Relaxed surfaces of Lu2V2O7 (Fd-3m)

Miller indices refer to the conventional cell with roughly a = 9.9 Å. A slab's termination, or an adsorbate's site, needn't be the most stable one. Unless it was free, the lattice is the bulk crystal's, which may come from another functional.

A (110) slab with H added as an adsorbate (HLu12O42V12, net moment 13 μB), relaxed in r2SCAN+U with the first 16 atoms held:
67
Lattice="7.0034 0 0 0 9.9044 0 0 0 26.3447" pbc="T T F"
O 0.263 8.364 6.285
O 3.281 8.436 6.36
V 1.771 7.594 6.698
Lu 5.252 7.143 6.831
O 0.272 5.915 6.964
O 3.209 5.956 6.966
O 5.251 1.508 8.445
O 5.273 8.561 8.351
Lu 3.537 0.061 8.539
O 1.756 1.149 8.451
O 1.754 4.167 8.505
V 0.107 5.033 8.472
V 3.38 5.033 8.472
O 5.247 5.755 8.495
O 1.731 8.172 8.453
Lu 6.973 0.075 8.572
O 3.832 3.687 9.781
O 6.674 3.691 9.8
O 0.313 6.183 9.896
O 3.217 6.168 9.908
V 5.261 2.417 10.024
Lu 1.753 2.496 10.054
Lu 5.296 7.373 10.139
V 1.791 7.47 10.248
O 6.75 1.27 10.444
O 3.226 8.664 10.449
O 3.771 1.268 10.466
O 0.277 8.661 10.472
O 1.76 0.688 11.825
Lu 3.579 4.77 11.819
V 0.078 0.083 11.904
V 3.54 0.096 11.942
O 5.241 3.237 11.928
Lu 6.927 4.758 11.89
O 5.25 6.152 11.915
O 1.78 6.577 11.948
O 5.243 9.174 11.861
O 1.763 3.635 11.954
O 3.739 1.299 13.346
O 0.249 8.721 13.33
O 6.768 1.293 13.364
O 3.256 8.705 13.394
Lu 5.275 7.637 13.456
V 1.762 7.477 13.625
V 5.262 2.43 13.889
Lu 1.798 2.651 13.952
O 6.724 3.705 14.036
O 0.122 6.253 13.984
O 3.809 3.73 14.123
O 3.403 6.298 14.096
Lu 0.034 0.037 15.168
V 0.068 5.113 15.313
Lu 3.479 9.863 15.314
O 5.244 1.464 15.402
V 3.456 5.179 15.381
O 1.685 8.318 15.441
O 1.774 1.179 15.473
O 1.751 4.322 15.487
O 5.343 8.465 15.467
O 5.26 5.302 15.959
O 0.36 6.22 16.784
O 3.184 6.35 16.966
Lu 5.352 7.179 17.093
V 1.676 7.559 17.11
O 3.436 8.892 17.454
O 0.411 8.41 17.898
H 3.282 9.494 18.188

A (110) slab with H added as an adsorbate (HLu12O42V12, net moment 13 μB), relaxed in r2SCAN+U with the first 16 atoms held:
67
Lattice="7.0034 0 0 0 9.9044 0 0 0 26.3447" pbc="T T F"
O 0.263 8.364 6.285
O 3.281 8.436 6.36
V 1.771 7.594 6.698
Lu 5.252 7.143 6.831
O 0.272 5.915 6.964
O 3.209 5.956 6.966
O 5.251 1.508 8.445
O 5.273 8.561 8.351
Lu 3.537 0.061 8.539
O 1.756 1.149 8.451
O 1.754 4.167 8.505
V 0.107 5.033 8.472
V 3.38 5.033 8.472
O 5.247 5.755 8.495
O 1.731 8.172 8.453
Lu 6.973 0.075 8.572
O 3.85 3.633 9.645
O 6.691 3.668 9.793
O 0.314 6.163 9.908
O 3.153 6.186 9.878
V 5.268 2.424 10.034
Lu 1.795 2.541 10.023
Lu 5.21 7.336 10.137
V 1.733 7.471 10.172
O 3.258 8.64 10.439
O 3.752 1.238 10.481
O 6.749 1.237 10.469
O 0.302 8.633 10.471
V 3.554 0.04 11.9
V 0.086 0.077 11.948
O 1.758 0.65 11.918
O 5.201 3.206 11.89
Lu 6.879 4.676 11.9
O 5.238 6.092 11.886
O 5.296 9.118 11.904
O 1.752 3.605 11.966
O 1.757 6.572 11.988
Lu 3.569 4.732 12.173
O 3.229 8.615 13.307
O 3.791 1.194 13.366
O 6.749 1.228 13.424
O 0.33 8.643 13.378
V 1.774 7.387 13.548
Lu 5.291 7.544 13.452
V 5.24 2.327 13.97
Lu 1.693 2.545 13.955
O 6.651 3.687 14.025
O 0.158 6.2 14.015
O 3.332 6.17 14.007
O 3.758 3.618 14.117
Lu 3.497 9.811 15.263
V 0.047 5.032 15.389
O 1.826 8.182 15.363
O 5.273 8.403 15.398
Lu 0.073 9.772 15.362
O 1.774 1.095 15.475
O 5.255 1.411 15.481
V 3.412 5.068 15.501
O 1.648 4.213 15.576
O 5.253 5.293 15.988
O 0.352 6.218 16.871
V 1.666 7.52 17.043
O 3.148 6.432 17.097
Lu 5.334 7.229 17.087
O 0.284 8.655 17.444
O 3.479 8.966 17.422
H 3.333 9.615 18.116

A (110) slab with H added as an adsorbate (HLu12O42V12, net moment 13 μB), relaxed in r2SCAN+U with the first 16 atoms held:
67
Lattice="7.0034 0 0 0 9.9044 0 0 0 26.3447" pbc="T T F"
O 0.263 8.364 6.285
O 3.281 8.436 6.36
V 1.771 7.594 6.698
Lu 5.252 7.143 6.831
O 0.272 5.915 6.964
O 3.209 5.956 6.966
O 5.251 1.508 8.445
O 5.273 8.561 8.351
Lu 3.537 0.061 8.539
O 1.756 1.149 8.451
O 1.754 4.167 8.505
V 0.107 5.033 8.472
V 3.38 5.033 8.472
O 5.247 5.755 8.495
O 1.731 8.172 8.453
Lu 6.973 0.075 8.572
O 3.835 3.686 9.796
O 6.679 3.694 9.804
O 0.308 6.184 9.886
O 3.214 6.164 9.914
V 5.262 2.412 10.028
Lu 1.765 2.486 10.066
Lu 5.287 7.374 10.135
V 1.793 7.481 10.244
O 6.746 1.273 10.443
O 3.772 1.268 10.464
O 0.283 8.664 10.475
O 3.224 8.659 10.456
O 1.753 0.702 11.803
Lu 6.947 4.766 11.813
O 5.251 9.191 11.845
V 0.081 0.094 11.923
O 5.265 3.239 11.946
Lu 3.598 4.749 11.868
O 5.276 6.145 11.908
O 1.724 6.552 11.937
V 3.542 0.122 11.957
O 1.757 3.628 11.973
O 0.249 8.734 13.34
O 3.74 1.275 13.356
O 6.782 1.327 13.384
Lu 5.271 7.655 13.422
O 3.252 8.698 13.365
V 1.785 7.472 13.581
V 5.28 2.428 13.919
Lu 1.726 2.66 13.988
O 3.423 6.251 14.006
O 3.796 3.695 14.093
O 0.144 6.314 14.081
O 6.708 3.744 14.151
Lu 0.007 0 15.258
V 3.48 5.133 15.32
Lu 3.44 9.855 15.33
O 5.217 1.46 15.42
V 0.081 5.199 15.379
O 1.686 8.305 15.38
O 5.24 8.467 15.407
O 1.744 1.179 15.495
O 1.771 4.35 15.504
O 5.285 5.345 15.978
O 3.17 6.251 16.853
O 0.382 6.399 16.945
V 1.869 7.589 17.028
Lu 5.21 7.258 17.061
O 3.227 8.684 17.454
O 0.075 8.9 17.457
H 0.221 9.515 18.182

A (110) slab with H added as an adsorbate (HLu12O42V12, net moment 13 μB), relaxed in r2SCAN+U with the first 16 atoms held:
67
Lattice="7.0034 0 0 0 9.9044 0 0 0 26.3447" pbc="T T F"
O 0.263 8.364 6.285
O 3.281 8.436 6.36
V 1.771 7.594 6.698
Lu 5.252 7.143 6.831
O 0.272 5.915 6.964
O 3.209 5.956 6.966
O 5.251 1.508 8.445
O 5.273 8.561 8.351
Lu 3.537 0.061 8.539
O 1.756 1.149 8.451
O 1.754 4.167 8.505
V 0.107 5.033 8.472
V 3.38 5.033 8.472
O 5.247 5.755 8.495
O 1.731 8.172 8.453
Lu 6.973 0.075 8.572
O 3.824 3.686 9.794
O 6.674 3.681 9.782
O 0.284 6.169 9.912
O 3.191 6.183 9.88
V 5.258 2.42 10.035
Lu 1.745 2.508 10.044
Lu 5.225 7.368 10.132
V 1.718 7.467 10.242
O 3.753 1.261 10.474
O 6.749 1.272 10.456
O 0.296 8.663 10.462
O 3.243 8.665 10.455
Lu 3.579 4.736 11.847
V 0.074 0.116 11.942
V 3.535 0.063 11.911
O 1.747 0.687 11.877
O 5.251 3.231 11.916
Lu 6.915 4.751 11.875
O 5.23 6.138 11.904
O 1.781 6.557 11.933
O 5.299 9.181 11.854
O 1.743 3.622 11.957
O 3.268 8.725 13.317
O 3.753 1.31 13.365
O 6.742 1.267 13.417
Lu 5.263 7.647 13.419
O 0.277 8.698 13.371
V 1.728 7.467 13.587
V 5.256 2.393 13.939
Lu 1.768 2.627 13.959
O 0.091 6.242 13.993
O 3.794 3.741 14.111
O 6.71 3.696 14.066
O 3.368 6.312 14.078
V 0.029 5.118 15.309
Lu 0.059 9.869 15.319
Lu 3.501 9.89 15.259
V 3.423 5.176 15.36
O 1.825 8.302 15.382
O 5.279 8.462 15.4
O 1.773 1.171 15.491
O 5.254 1.464 15.464
O 1.733 4.33 15.49
O 5.225 5.333 15.957
O 0.333 6.235 16.836
O 3.12 6.38 16.935
V 1.633 7.57 17.024
Lu 5.298 7.239 17.051
O 3.457 8.895 17.445
O 0.285 8.654 17.477
H 3.327 9.521 18.163

A (110) slab with H added as an adsorbate (HLu12O42V12, net moment 13 μB), relaxed in r2SCAN+U with the first 16 atoms held:
67
Lattice="7.0034 0 0 0 9.9044 0 0 0 26.3447" pbc="T T F"
O 0.263 8.364 6.285
O 3.281 8.436 6.36
V 1.771 7.594 6.698
Lu 5.252 7.143 6.831
O 0.272 5.915 6.964
O 3.209 5.956 6.966
O 5.251 1.508 8.445
O 5.273 8.561 8.351
Lu 3.537 0.061 8.539
O 1.756 1.149 8.451
O 1.754 4.167 8.505
V 0.107 5.033 8.472
V 3.38 5.033 8.472
O 5.247 5.755 8.495
O 1.731 8.172 8.453
Lu 6.973 0.075 8.572
O 3.835 3.688 9.783
O 6.682 3.682 9.792
O 0.305 6.183 9.882
O 3.21 6.165 9.913
V 5.244 2.418 10.033
Lu 1.776 2.511 10.04
Lu 5.272 7.368 10.132
V 1.783 7.469 10.243
O 3.218 8.659 10.438
O 3.757 1.276 10.454
O 6.754 1.263 10.477
O 0.263 8.668 10.473
Lu 6.932 4.741 11.828
V 3.426 0.115 11.932
V 6.963 0.058 11.922
O 1.757 0.659 11.869
O 5.256 3.236 11.922
Lu 3.596 4.748 11.888
O 5.277 6.139 11.905
O 1.71 6.56 11.934
O 5.204 9.178 11.854
O 1.76 3.617 11.959
O 0.23 8.729 13.328
O 3.763 1.269 13.411
O 6.754 1.313 13.363
Lu 5.238 7.644 13.423
O 3.227 8.696 13.367
V 1.773 7.469 13.59
V 5.248 2.397 13.935
Lu 1.727 2.641 13.97
O 3.412 6.237 13.987
O 3.791 3.695 14.071
O 6.71 3.744 14.119
O 0.132 6.319 14.087
V 3.47 5.122 15.314
Lu 0 9.893 15.265
Lu 3.443 9.875 15.303
V 0.075 5.183 15.366
O 1.681 8.308 15.384
O 5.22 8.465 15.406
O 1.729 1.176 15.491
O 5.251 1.466 15.46
O 1.768 4.336 15.496
O 5.277 5.334 15.962
O 3.167 6.242 16.83
O 0.375 6.384 16.943
V 1.864 7.58 17.031
Lu 5.204 7.24 17.056
O 0.045 8.902 17.447
O 3.208 8.652 17.496
H 0.175 9.529 18.164
